Relaxed structures from a DFT study of these cases:
- a 2-atom Mo cluster on α-cristobalite SiO2(101) with 4.9 Si-CH3 per nm²
- a single Mo adatom on α-cristobalite SiO2(101) with 4.9 Si-CH3 per nm²
- a 3-atom Mo cluster on α-cristobalite SiO2(101) with 4.9 Si-CH3 per nm²
- a 4-atom Mo cluster on α-cristobalite SiO2(101) with 4.9 Si-CH3 per nm²
- a 5-atom Mo cluster on α-cristobalite SiO2(101) with 4.9 Si-CH3 per nm²
- a 6-atom Mo cluster on α-cristobalite SiO2(101) with 4.9 Si-CH3 per nm²

They can include metastable forms and reference structures, such as a clean host or a free molecule. Learned potentials proposed many of the starting structures, and made any amorphous part.

A slab (C8H32Mo2O56Si32), relaxed in PBEsol with the first 40 atoms held:
130
Lattice="12.8567 0 0 -2.0524 12.6918 0 0 0 27.8" pbc="T T F"
H 7.08 2.814 2
H 3.353 5.987 2
H -0.375 9.16 2
H 8.755 12.333 2
H 1.73 0.184 2.474
H 10.859 3.357 2.474
H 7.132 6.53 2.474
H 3.405 9.703 2.474
O 5.86 1.102 3.332
O 2.133 4.275 3.332
O 11.262 7.448 3.332
O 7.535 10.621 3.332
Si 6.589 2.542 3.355
Si 2.862 5.715 3.355
Si -0.866 8.888 3.355
Si 8.264 12.061 3.355
Si 2.254 0.294 3.843
O 9.266 0.518 3.774
Si 11.383 3.467 3.843
O 5.539 3.691 3.774
Si 7.656 6.64 3.843
O 1.812 6.864 3.774
Si 3.929 9.813 3.843
O 10.942 10.037 3.774
O 0 2.816 3.898
O 9.129 5.989 3.898
O 5.402 9.162 3.898
O 1.675 12.335 3.898
Si 5.232 0.017 4.345
O 2.383 1.84 4.29
Si 1.505 3.19 4.345
O 11.512 5.013 4.29
Si 10.634 6.363 4.345
O 7.785 8.186 4.29
Si 6.907 9.536 4.345
O 4.058 11.359 4.29
O 7.806 2.577 4.414
O 4.078 5.75 4.414
O 0.351 8.923 4.414
O 9.48 12.096 4.414
Si 9.105 1.719 4.858
O 10.416 2.67 4.884
Si 5.378 4.892 4.854
O 6.686 5.848 4.881
Si 1.651 8.065 4.856
O 2.96 9.021 4.881
Si 10.781 11.238 4.852
O -0.768 12.194 4.882
O 10.677 6.986 5.848
O 5.267 0.631 5.851
O 1.552 3.803 5.852
O 6.967 10.134 5.854
O 5.162 4.296 6.341
O 10.562 10.642 6.34
O 8.891 1.139 6.364
O 1.439 7.482 6.35
Si 4.755 0.394 7.37
O 0.251 2.128 7.399
Si 1.02 3.554 7.363
O 9.381 5.296 7.371
Si 10.143 6.724 7.357
Si 6.435 9.91 7.366
O 5.631 8.512 7.455
O 1.965 11.65 7.456
O 5.437 11.137 7.724
Si 9.551 1.318 7.833
O 3.722 1.566 7.792
Si 5.815 4.473 7.816
O -0.018 4.726 7.773
Si 2.086 7.635 7.831
O 9.109 7.899 7.787
O -0.16 10.116 7.834
Si -1.628 10.799 7.809
O 11.006 0.611 7.894
O 7.274 3.769 7.86
O 3.549 6.939 7.865
O 5.992 6.033 8.231
O -1.464 12.357 8.24
O 9.698 2.863 8.293
O 2.259 9.185 8.286
O 5.997 0.473 8.423
Si 12.515 0.993 8.397
Si 8.753 4.202 8.402
O 11.352 6.761 8.442
Si 5.033 7.342 8.416
O 7.646 9.956 8.45
Si 1.313 10.511 8.419
O 2.222 3.59 8.454
Si 3.553 2.753 8.902
O 4.838 3.752 8.888
Si -0.187 5.905 8.892
O 1.112 6.889 8.89
Si 8.959 9.087 8.897
O 10.266 10.062 8.882
Si 5.221 12.264 8.876
O 8.605 0.558 8.952
C 8.67 4.811 10.137
C 12.48 1.515 10.17
H 7.834 5.52 10.241
C 4.95 7.824 10.196
C 1.182 11.045 10.182
H 0.379 11.792 10.281
H 11.663 2.24 10.357
H 4.13 8.54 10.356
H 0.555 1.996 10.505
H 9.595 5.314 10.457
H 4.166 10.783 10.521
C 4.982 11.523 10.544
C 3.398 2.121 10.627
C -0.369 5.259 10.608
H 5.88 8.288 10.554
C 8.784 8.478 10.627
H 2.11 11.493 10.564
H 2.63 1.341 10.726
H 11.654 4.547 10.71
H 7.959 7.761 10.742
H 12.321 0.636 10.823
H 8.493 3.956 10.819
H 4.748 6.936 10.813
H 0.924 10.185 10.82
H 4.361 1.693 10.947
H 0.557 4.744 10.91
H 9.713 7.978 10.941
H 5.894 10.994 10.871
Mo 9.647 0.823 11.269
H 3.153 2.941 11.318
H -0.537 6.086 11.315
H 8.609 9.323 11.312
H 4.757 12.29 11.302
Mo 8.984 1.857 12.735

A slab (C8H32Mo2O56Si32), relaxed in rev-vdW-DF2 with the first 40 atoms held:
130
Lattice="12.8567 0 0 -2.0524 12.6918 0 0 0 27.8" pbc="T T F"
H 7.08 2.814 2
H 3.353 5.987 2
H -0.375 9.16 2
H 8.755 12.333 2
H 1.73 0.184 2.474
H 10.859 3.357 2.474
H 7.132 6.53 2.474
H 3.405 9.703 2.474
O 5.86 1.102 3.332
O 2.133 4.275 3.332
O 11.262 7.448 3.332
O 7.535 10.621 3.332
Si 6.589 2.542 3.355
Si 2.862 5.715 3.355
Si -0.866 8.888 3.355
Si 8.264 12.061 3.355
Si 2.254 0.294 3.843
O 9.266 0.518 3.774
Si 11.383 3.467 3.843
O 5.539 3.691 3.774
Si 7.656 6.64 3.843
O 1.812 6.864 3.774
Si 3.929 9.813 3.843
O 10.942 10.037 3.774
O 0 2.816 3.898
O 9.129 5.989 3.898
O 5.402 9.162 3.898
O 1.675 12.335 3.898
Si 5.232 0.017 4.345
O 2.383 1.84 4.29
Si 1.505 3.19 4.345
O 11.512 5.013 4.29
Si 10.634 6.363 4.345
O 7.785 8.186 4.29
Si 6.907 9.536 4.345
O 4.058 11.359 4.29
O 7.806 2.577 4.414
O 4.078 5.75 4.414
O 0.351 8.923 4.414
O 9.48 12.096 4.414
Si 9.103 1.715 4.867
O 10.417 2.67 4.893
Si 5.376 4.889 4.858
O 6.687 5.847 4.891
Si 1.649 8.062 4.861
O 2.961 9.02 4.891
Si 10.779 11.235 4.857
O -0.766 12.192 4.892
O 10.674 7 5.848
O 5.266 0.643 5.85
O 1.559 3.82 5.851
O 6.976 10.142 5.854
O 5.15 4.271 6.338
O 10.545 10.622 6.339
O 8.889 1.125 6.374
O 1.423 7.463 6.35
Si 4.738 0.397 7.364
O 0.245 2.116 7.354
Si 1.006 3.553 7.354
O 9.385 5.284 7.359
Si 10.132 6.727 7.355
O 5.627 8.508 7.444
Si 6.426 9.915 7.361
O 1.959 11.642 7.441
O 5.412 11.139 7.703
Si 9.553 1.293 7.848
O 3.691 1.563 7.785
O 7.278 3.736 7.844
Si 5.819 4.449 7.808
O -0.046 4.717 7.773
O 3.553 6.907 7.84
Si 2.089 7.611 7.826
O 9.083 7.891 7.795
O -0.16 10.082 7.81
Si -1.627 10.779 7.803
O 11.01 0.581 7.909
O 6.014 6.017 8.201
O -1.443 12.343 8.22
O 9.712 2.845 8.303
O 2.274 9.169 8.271
O 5.974 0.483 8.428
Si 12.532 0.983 8.377
Si 8.758 4.183 8.39
O 11.34 6.77 8.449
Si 5.038 7.319 8.394
Si 1.314 10.49 8.4
O 2.197 3.586 8.468
O 7.627 9.963 8.462
Si 3.538 2.75 8.905
O 4.832 3.747 8.888
Si -0.2 5.901 8.895
O 1.115 6.873 8.894
Si 8.945 9.089 8.904
O 10.265 10.054 8.887
Si 5.198 12.259 8.868
O 8.591 0.541 8.963
C 12.533 1.544 10.143
C 8.641 4.81 10.124
H 7.826 5.546 10.193
C 4.939 7.772 10.188
C 1.154 11.015 10.171
H 11.71 2.255 10.327
H 0.325 11.731 10.27
H 0.611 2.046 10.433
H 4.094 8.453 10.365
H 4.139 10.701 10.425
H 9.566 5.287 10.473
C 4.924 11.467 10.515
C 3.415 2.102 10.633
C -0.382 5.253 10.618
H 5.851 8.258 10.56
C 8.778 8.48 10.643
H 2.06 11.489 10.568
H 2.669 1.305 10.74
H 11.653 4.531 10.716
H 12.399 0.68 10.819
H 8.412 3.972 10.804
H 4.769 6.861 10.783
H 7.966 7.753 10.765
H 0.921 10.141 10.797
H 4.393 1.698 10.935
H 0.548 4.754 10.927
H 5.835 10.956 10.869
H 9.716 7.997 10.956
H 3.16 2.912 11.333
H -0.568 6.081 11.319
H 8.592 9.326 11.323
H 4.624 12.193 11.284
Mo 9.526 0.744 11.443
Mo 8.864 1.832 12.886

A slab (C8H32Mo3O56Si32, net moment 2 μB), relaxed in r2SCAN+rVV10 with the first 40 atoms held:
131
Lattice="12.8567 0 0 -2.0524 12.6918 0 0 0 27.8" pbc="T T F"
H 7.08 2.814 2
H 3.353 5.987 2
H -0.375 9.16 2
H 8.755 12.333 2
H 1.73 0.184 2.474
H 10.859 3.357 2.474
H 7.132 6.53 2.474
H 3.405 9.703 2.474
O 5.86 1.102 3.332
O 2.133 4.275 3.332
O 11.262 7.448 3.332
O 7.535 10.621 3.332
Si 6.589 2.542 3.355
Si 2.862 5.715 3.355
Si -0.866 8.888 3.355
Si 8.264 12.061 3.355
Si 2.254 0.294 3.843
O 9.266 0.518 3.774
Si 11.383 3.467 3.843
O 5.539 3.691 3.774
Si 7.656 6.64 3.843
O 1.812 6.864 3.774
Si 3.929 9.813 3.843
O 10.942 10.037 3.774
O 0 2.816 3.898
O 9.129 5.989 3.898
O 5.402 9.162 3.898
O 1.675 12.335 3.898
Si 5.232 0.017 4.345
O 2.383 1.84 4.29
Si 1.505 3.19 4.345
O 11.512 5.013 4.29
Si 10.634 6.363 4.345
O 7.785 8.186 4.29
Si 6.907 9.536 4.345
O 4.058 11.359 4.29
O 7.806 2.577 4.414
O 4.078 5.75 4.414
O 0.351 8.923 4.414
O 9.48 12.096 4.414
Si 9.103 1.72 4.841
Si 5.375 4.892 4.84
Si 1.649 8.065 4.843
Si 10.776 11.24 4.839
O 10.408 2.673 4.865
O 6.679 5.847 4.866
O 2.953 9.02 4.865
O -0.773 12.19 4.866
O 5.278 0.632 5.844
O 1.548 3.804 5.842
O 10.675 6.978 5.842
O 6.952 10.156 5.842
O 8.894 1.116 6.319
O 5.164 4.284 6.317
O 1.449 7.465 6.324
O 10.547 10.641 6.316
Si 4.754 0.349 7.343
Si 1.025 3.518 7.342
O 9.404 5.257 7.349
Si 10.15 6.687 7.34
O 5.687 8.431 7.334
Si 6.432 9.865 7.341
O 1.952 11.61 7.349
O 0.286 2.084 7.359
O 11.018 0.577 7.806
Si 9.553 1.256 7.785
O 3.715 1.499 7.79
O 7.291 3.742 7.803
Si 5.827 4.418 7.781
O -0.018 4.667 7.781
O 3.559 6.937 7.837
Si 2.088 7.606 7.801
O 9.11 7.84 7.782
O -0.179 10.097 7.769
Si -1.645 10.777 7.777
O 5.386 11.006 7.798
O 9.706 2.805 8.226
O 5.981 5.974 8.21
O 2.235 9.16 8.232
O -1.48 12.322 8.229
Si 12.504 0.965 8.344
Si 8.777 4.135 8.339
Si 5.064 7.305 8.312
Si 1.3 10.484 8.308
O 5.965 0.364 8.417
O 2.245 3.555 8.407
O 11.364 6.719 8.408
O 7.64 9.882 8.418
O 8.587 0.497 8.828
O 4.863 3.672 8.834
O 1.122 6.84 8.834
O 10.259 10.016 8.83
Si 3.556 2.71 8.865
Si -0.18 5.873 8.861
Si 8.962 9.043 8.865
Si 5.234 12.221 8.87
C 12.413 1.542 10.092
C 8.687 4.716 10.086
C 5.031 7.896 10.068
H 4.243 8.678 10.127
C 1.159 11.052 10.064
H 11.576 2.234 10.206
H 7.853 5.411 10.2
H 0.487 11.906 10.163
H 0.46 2.062 10.413
H 9.594 5.23 10.406
H 5.985 8.318 10.388
H 2.147 11.323 10.46
C 3.386 2.103 10.594
C -0.362 5.255 10.585
C 8.813 8.431 10.594
H 0.698 10.192 10.611
C 5.089 11.63 10.607
H 2.544 1.423 10.721
H 11.708 4.506 10.682
H 4.757 7.026 10.695
H 8.056 7.655 10.708
H 12.245 0.7 10.767
H 8.514 3.875 10.762
H 4.282 10.903 10.767
H 4.295 1.576 10.892
H 0.576 4.807 10.921
H 9.77 8.011 10.911
H 6.026 11.155 10.908
H 3.249 2.943 11.279
H -0.599 6.085 11.259
H 8.573 9.25 11.275
H 4.92 12.473 11.282
Mo 3.769 8.38 12.292
Mo 1.881 9.91 12.386
Mo 1.723 7.751 12.547

A slab (C8H32Mo3O56Si32, net moment 2 μB), relaxed in r2SCAN+rVV10 with the first 40 atoms held:
131
Lattice="12.8567 0 0 -2.0524 12.6918 0 0 0 27.8" pbc="T T F"
H 7.08 2.814 2
H 3.353 5.987 2
H -0.375 9.16 2
H 8.755 12.333 2
H 1.73 0.184 2.474
H 10.859 3.357 2.474
H 7.132 6.53 2.474
H 3.405 9.703 2.474
O 5.86 1.102 3.332
O 2.133 4.275 3.332
O 11.262 7.448 3.332
O 7.535 10.621 3.332
Si 6.589 2.542 3.355
Si 2.862 5.715 3.355
Si -0.866 8.888 3.355
Si 8.264 12.061 3.355
Si 2.254 0.294 3.843
O 9.266 0.518 3.774
Si 11.383 3.467 3.843
O 5.539 3.691 3.774
Si 7.656 6.64 3.843
O 1.812 6.864 3.774
Si 3.929 9.813 3.843
O 10.942 10.037 3.774
O 0 2.816 3.898
O 9.129 5.989 3.898
O 5.402 9.162 3.898
O 1.675 12.335 3.898
Si 5.232 0.017 4.345
O 2.383 1.84 4.29
Si 1.505 3.19 4.345
O 11.512 5.013 4.29
Si 10.634 6.363 4.345
O 7.785 8.186 4.29
Si 6.907 9.536 4.345
O 4.058 11.359 4.29
O 7.806 2.577 4.414
O 4.078 5.75 4.414
O 0.351 8.923 4.414
O 9.48 12.096 4.414
Si 9.102 1.72 4.845
Si 5.376 4.892 4.84
Si 1.647 8.066 4.845
Si 10.777 11.239 4.84
O 10.409 2.673 4.865
O 6.68 5.846 4.866
O 2.955 9.015 4.868
O -0.774 12.192 4.865
O 5.274 0.659 5.832
O 1.572 3.792 5.841
O 10.671 6.987 5.837
O 6.958 10.155 5.84
O 8.89 1.132 6.329
O 5.157 4.286 6.315
O 1.439 7.487 6.346
O 10.564 10.633 6.316
Si 4.736 0.385 7.329
Si 1.035 3.577 7.344
Si 10.15 6.747 7.345
Si 6.417 9.901 7.339
O 1.933 11.647 7.312
O 0.216 2.192 7.433
O 9.418 5.313 7.413
O 5.649 8.48 7.36
O 0.061 4.82 7.686
O 5.388 11.075 7.744
O 10.999 0.609 7.832
Si 9.535 1.289 7.802
O 3.704 1.545 7.777
O 7.293 3.785 7.794
Si 5.823 4.451 7.775
Si 2.099 7.675 7.804
O 9.127 7.918 7.767
O -0.181 10.138 7.825
Si -1.643 10.824 7.781
O 3.547 6.978 7.878
O 9.697 2.842 8.234
O 5.973 6.011 8.177
O -1.476 12.389 8.158
O 2.224 9.219 8.255
Si 1.299 10.568 8.347
O 5.948 0.408 8.402
Si 12.484 1.002 8.366
O 2.244 3.604 8.418
Si 8.767 4.17 8.364
O 11.389 6.813 8.392
Si 5.066 7.344 8.356
O 7.618 9.927 8.423
O 8.559 0.543 8.849
O 4.864 3.71 8.836
Si -0.19 5.927 8.837
O 10.233 10.109 8.841
Si 5.211 12.255 8.85
Si 3.557 2.746 8.867
O 1.129 6.935 8.918
Si 8.955 9.109 8.865
C 8.64 4.718 10.12
C 5.064 7.871 10.121
C 1.216 11.234 10.055
H 0.379 11.933 10.123
C 12.414 1.461 10.15
H 7.813 5.423 10.225
H 11.54 2.085 10.347
H 4.194 8.517 10.336
H 2.123 11.766 10.346
H 11.671 4.367 10.412
H 5.961 8.425 10.403
H 0.439 2.008 10.484
C -0.422 5.145 10.481
H 9.544 5.21 10.481
C 3.385 2.153 10.598
C 8.821 8.464 10.583
H 4.201 10.858 10.618
C 5.016 11.585 10.553
H 2.57 1.443 10.728
H 8.066 7.686 10.685
H 12.322 0.56 10.762
H 8.434 3.865 10.771
H 0.503 4.671 10.82
H 4.982 6.997 10.775
H 1.056 10.432 10.785
H 4.308 1.661 10.914
H 9.784 8.045 10.885
H 5.937 11.085 10.862
Mo 1.783 7.606 11.131
H -0.718 5.868 11.245
H 3.214 3 11.266
H 8.58 9.27 11.28
H 4.814 12.386 11.268
Mo 3.023 8.823 12.899
Mo 1.037 8.249 13.162

A slab (C8H32Mo3O56Si32, net moment 2 μB), relaxed in r2SCAN+rVV10 with the first 40 atoms held:
131
Lattice="12.8567 0 0 -2.0524 12.6918 0 0 0 27.8" pbc="T T F"
H 7.08 2.814 2
H 3.353 5.987 2
H -0.375 9.16 2
H 8.755 12.333 2
H 1.73 0.184 2.474
H 10.859 3.357 2.474
H 7.132 6.53 2.474
H 3.405 9.703 2.474
O 5.86 1.102 3.332
O 2.133 4.275 3.332
O 11.262 7.448 3.332
O 7.535 10.621 3.332
Si 6.589 2.542 3.355
Si 2.862 5.715 3.355
Si -0.866 8.888 3.355
Si 8.264 12.061 3.355
Si 2.254 0.294 3.843
O 9.266 0.518 3.774
Si 11.383 3.467 3.843
O 5.539 3.691 3.774
Si 7.656 6.64 3.843
O 1.812 6.864 3.774
Si 3.929 9.813 3.843
O 10.942 10.037 3.774
O 0 2.816 3.898
O 9.129 5.989 3.898
O 5.402 9.162 3.898
O 1.675 12.335 3.898
Si 5.232 0.017 4.345
O 2.383 1.84 4.29
Si 1.505 3.19 4.345
O 11.512 5.013 4.29
Si 10.634 6.363 4.345
O 7.785 8.186 4.29
Si 6.907 9.536 4.345
O 4.058 11.359 4.29
O 7.806 2.577 4.414
O 4.078 5.75 4.414
O 0.351 8.923 4.414
O 9.48 12.096 4.414
Si 9.102 1.719 4.845
Si 5.376 4.891 4.84
Si 1.648 8.07 4.842
Si 10.777 11.239 4.84
O 10.408 2.672 4.865
O 6.68 5.846 4.867
O 2.957 9.014 4.87
O -0.774 12.191 4.866
O 5.268 0.648 5.837
O 1.574 3.798 5.838
O 10.679 6.982 5.84
O 6.957 10.151 5.842
O 8.888 1.123 6.326
O 5.158 4.279 6.312
O 10.563 10.623 6.311
O 1.428 7.518 6.352
Si 4.767 0.325 7.339
Si 1.053 3.537 7.341
Si 6.448 9.861 7.348
O 2.031 11.548 7.307
O 0.251 2.142 7.394
O 9.458 5.269 7.395
Si 10.178 6.71 7.35
O 5.719 8.419 7.354
O 0.063 4.753 7.724
O 11.018 0.585 7.794
Si 9.55 1.256 7.793
O 3.695 1.432 7.828
O 7.315 3.767 7.766
Si 5.833 4.406 7.772
O 3.564 6.984 7.818
Si 2.097 7.635 7.806
O 9.143 7.862 7.795
O -0.156 10.127 7.783
Si -1.627 10.796 7.771
O 5.395 11.001 7.79
O 9.704 2.804 8.245
O 5.954 5.955 8.222
O -1.466 12.356 8.164
Si 12.498 0.975 8.343
Si 5.076 7.312 8.347
O 5.992 0.377 8.393
O 2.278 3.547 8.397
Si 8.786 4.142 8.352
O 11.421 6.772 8.39
O 2.177 9.147 8.41
O 7.663 9.901 8.416
Si 1.304 10.547 8.359
O 8.598 0.482 8.84
O 4.899 3.608 8.812
O 10.275 10.056 8.835
Si 3.57 2.677 8.875
Si -0.174 5.874 8.867
O 1.162 6.855 8.907
Si 8.985 9.071 8.875
Si 5.238 12.211 8.868
C 1.171 11.317 10.019
H 0.443 12.128 9.958
C 12.417 1.458 10.12
C 8.65 4.708 10.101
C 5.012 7.867 10.098
H 7.837 5.431 10.19
H 4.319 8.708 10.221
H 11.53 2.066 10.309
H 0.43 2.03 10.446
H 11.7 4.308 10.448
H 2.115 11.73 10.376
C -0.427 5.117 10.516
H 9.562 5.184 10.464
H 5.978 8.191 10.486
C 3.39 2.163 10.63
C 8.852 8.456 10.603
C 5.04 11.598 10.59
H 12.345 0.564 10.744
H 4.646 7.052 10.736
H 8.099 7.679 10.723
H 4.196 10.916 10.707
H 2.54 1.507 10.81
H 8.422 3.866 10.757
H 0.824 10.59 10.765
H 0.511 4.704 10.896
Mo 1.771 7.986 10.93
H 9.817 8.042 10.907
H 5.943 11.065 10.898
H 4.291 1.643 10.961
H -0.771 5.852 11.246
H 3.271 3.053 11.254
H 8.614 9.274 11.287
H 4.896 12.432 11.28
Mo 0.702 8.163 12.915
Mo 2.606 7.362 13.169

A slab (C8H32Mo3O56Si32, net moment 2 μB), relaxed in r2SCAN+rVV10 with the first 40 atoms held:
131
Lattice="12.8567 0 0 -2.0524 12.6918 0 0 0 27.8" pbc="T T F"
H 7.08 2.814 2
H 3.353 5.987 2
H -0.375 9.16 2
H 8.755 12.333 2
H 1.73 0.184 2.474
H 10.859 3.357 2.474
H 7.132 6.53 2.474
H 3.405 9.703 2.474
O 5.86 1.102 3.332
O 2.133 4.275 3.332
O 11.262 7.448 3.332
O 7.535 10.621 3.332
Si 6.589 2.542 3.355
Si 2.862 5.715 3.355
Si -0.866 8.888 3.355
Si 8.264 12.061 3.355
Si 2.254 0.294 3.843
O 9.266 0.518 3.774
Si 11.383 3.467 3.843
O 5.539 3.691 3.774
Si 7.656 6.64 3.843
O 1.812 6.864 3.774
Si 3.929 9.813 3.843
O 10.942 10.037 3.774
O 0 2.816 3.898
O 9.129 5.989 3.898
O 5.402 9.162 3.898
O 1.675 12.335 3.898
Si 5.232 0.017 4.345
O 2.383 1.84 4.29
Si 1.505 3.19 4.345
O 11.512 5.013 4.29
Si 10.634 6.363 4.345
O 7.785 8.186 4.29
Si 6.907 9.536 4.345
O 4.058 11.359 4.29
O 7.806 2.577 4.414
O 4.078 5.75 4.414
O 0.351 8.923 4.414
O 9.48 12.096 4.414
Si 9.103 1.719 4.841
Si 5.373 4.896 4.839
Si 1.648 8.066 4.839
Si 10.777 11.239 4.843
O 10.407 2.673 4.864
O 6.683 5.84 4.868
O 2.953 9.018 4.863
O -0.775 12.192 4.862
O 5.302 0.622 5.838
O 1.549 3.807 5.839
O 10.68 6.982 5.84
O 6.945 10.164 5.837
O 8.891 1.116 6.317
O 5.143 4.341 6.345
O 1.441 7.452 6.313
O 10.568 10.643 6.324
Si 4.785 0.372 7.343
Si 10.183 6.694 7.348
O 5.748 8.388 7.32
Si 6.443 9.85 7.338
O 0.345 2.108 7.428
Si 1.061 3.549 7.355
O 9.466 5.248 7.363
O 1.926 11.673 7.411
O 3.803 1.595 7.719
O 11.049 0.608 7.771
Si 9.565 1.24 7.778
O 7.3 3.811 7.766
Si 5.832 4.463 7.788
O 0.028 4.704 7.796
O 3.575 6.953 7.794
Si 2.106 7.628 7.772
O 9.124 7.827 7.796
O -0.159 10.107 7.8
Si -1.627 10.778 7.79
O 5.377 10.966 7.818
O 9.677 2.786 8.242
O 2.269 9.188 8.161
O -1.474 12.324 8.245
Si 8.795 4.141 8.335
Si 1.322 10.496 8.349
O 6.012 0.386 8.395
Si 12.519 0.972 8.363
O 2.316 3.624 8.38
O 5.924 5.977 8.379
O 11.401 6.747 8.409
Si 5.039 7.367 8.361
O 7.668 9.898 8.392
O 8.632 0.439 8.816
O 1.152 6.896 8.843
O 10.276 10.004 8.835
Si 3.569 2.716 8.862
O 4.918 3.681 8.908
Si -0.138 5.913 8.873
Si 8.968 9.044 8.867
Si 5.249 12.203 8.871
C 4.926 8.086 10.048
C 12.381 1.514 10.12
C 8.649 4.715 10.077
H 8.107 5.666 10.119
H 4.092 8.791 10.071
C 1.243 10.963 10.132
H 11.566 2.234 10.219
H 5.83 8.621 10.341
H 0.337 11.538 10.335
H 2.591 1.101 10.382
C 3.28 1.942 10.498
H 0.435 1.985 10.491
H 2.096 11.563 10.451
H 9.603 4.869 10.582
C -0.295 5.29 10.595
C 8.771 8.443 10.594
C 5.057 11.667 10.619
H 8.078 3.973 10.669
H 11.788 4.528 10.694
H 7.913 7.782 10.723
H 12.153 0.661 10.764
H 4.734 7.309 10.802
H 1.21 10.064 10.751
H 4.232 10.97 10.764
H 4.213 1.568 10.925
H 0.655 4.849 10.908
H 9.665 7.896 10.902
Mo 5.613 4.736 10.951
H 5.971 11.181 10.965
H 2.859 2.653 11.211
H -0.525 6.105 11.285
H 8.647 9.286 11.277
H 4.882 12.54 11.254
Mo 4.604 4.652 12.942
Mo 6.589 4 13.08

A slab (C8H32Mo3O56Si32, net moment 2 μB), relaxed in r2SCAN+rVV10 with the first 40 atoms held:
131
Lattice="12.8567 0 0 -2.0524 12.6918 0 0 0 27.8" pbc="T T F"
H 7.08 2.814 2
H 3.353 5.987 2
H -0.375 9.16 2
H 8.755 12.333 2
H 1.73 0.184 2.474
H 10.859 3.357 2.474
H 7.132 6.53 2.474
H 3.405 9.703 2.474
O 5.86 1.102 3.332
O 2.133 4.275 3.332
O 11.262 7.448 3.332
O 7.535 10.621 3.332
Si 6.589 2.542 3.355
Si 2.862 5.715 3.355
Si -0.866 8.888 3.355
Si 8.264 12.061 3.355
Si 2.254 0.294 3.843
O 9.266 0.518 3.774
Si 11.383 3.467 3.843
O 5.539 3.691 3.774
Si 7.656 6.64 3.843
O 1.812 6.864 3.774
Si 3.929 9.813 3.843
O 10.942 10.037 3.774
O 0 2.816 3.898
O 9.129 5.989 3.898
O 5.402 9.162 3.898
O 1.675 12.335 3.898
Si 5.232 0.017 4.345
O 2.383 1.84 4.29
Si 1.505 3.19 4.345
O 11.512 5.013 4.29
Si 10.634 6.363 4.345
O 7.785 8.186 4.29
Si 6.907 9.536 4.345
O 4.058 11.359 4.29
O 7.806 2.577 4.414
O 4.078 5.75 4.414
O 0.351 8.923 4.414
O 9.48 12.096 4.414
Si 9.103 1.72 4.841
Si 5.376 4.892 4.84
Si 1.649 8.066 4.843
Si 10.776 11.24 4.839
O 10.408 2.672 4.865
O 6.679 5.847 4.865
O 2.953 9.02 4.865
O -0.773 12.189 4.866
O 5.277 0.63 5.844
O 1.547 3.804 5.843
O 10.676 6.977 5.842
O 6.954 10.157 5.841
O 8.893 1.116 6.319
O 5.164 4.286 6.317
O 1.45 7.465 6.324
O 10.545 10.641 6.315
Si 4.756 0.351 7.345
Si 1.026 3.518 7.343
Si 10.15 6.687 7.34
O 5.686 8.433 7.331
Si 6.433 9.867 7.34
O 0.288 2.083 7.36
O 9.404 5.257 7.352
O 1.951 11.613 7.36
O 11.018 0.578 7.805
Si 9.553 1.256 7.785
O 3.72 1.504 7.787
O 7.29 3.743 7.804
Si 5.826 4.421 7.782
O -0.019 4.667 7.782
O 3.56 6.939 7.838
Si 2.088 7.606 7.8
O 9.111 7.84 7.781
O -0.18 10.097 7.763
Si -1.646 10.777 7.776
O 5.387 11.008 7.796
O 9.704 2.805 8.227
O 5.982 5.976 8.209
O 2.233 9.161 8.233
O -1.481 12.322 8.228
Si 12.504 0.965 8.344
Si 8.776 4.135 8.341
Si 5.065 7.308 8.311
Si 1.296 10.482 8.31
O 5.969 0.369 8.416
O 2.245 3.556 8.408
O 11.364 6.718 8.409
O 7.64 9.882 8.417
O 8.589 0.496 8.83
O 4.863 3.677 8.836
O 1.121 6.84 8.832
O 10.26 10.016 8.83
Si 3.558 2.713 8.865
Si -0.179 5.872 8.862
Si 8.962 9.043 8.865
Si 5.235 12.221 8.87
C 12.411 1.541 10.093
C 8.683 4.714 10.089
C 5.032 7.907 10.064
H 4.24 8.685 10.117
C 1.139 11.039 10.069
H 11.577 2.236 10.204
H 7.849 5.409 10.202
H 0.457 11.885 10.169
H 0.459 2.054 10.42
H 9.59 5.226 10.415
H 5.984 8.338 10.38
H 2.121 11.316 10.478
C 3.39 2.097 10.591
C -0.353 5.26 10.588
C 8.813 8.429 10.593
H 0.684 10.17 10.607
C 5.082 11.623 10.604
H 2.551 1.412 10.713
H 11.718 4.512 10.698
H 4.764 7.042 10.701
H 8.054 7.655 10.706
H 12.234 0.697 10.765
H 8.507 3.871 10.761
H 4.268 10.902 10.752
H 4.301 1.571 10.884
H 0.589 4.812 10.917
H 9.769 8.005 10.908
H 6.013 11.135 10.905
H 3.25 2.931 11.283
H -0.58 6.094 11.261
H 8.576 9.247 11.277
H 4.916 12.46 11.287
Mo 3.784 8.405 12.296
Mo 1.867 9.905 12.398
Mo 1.767 7.735 12.577
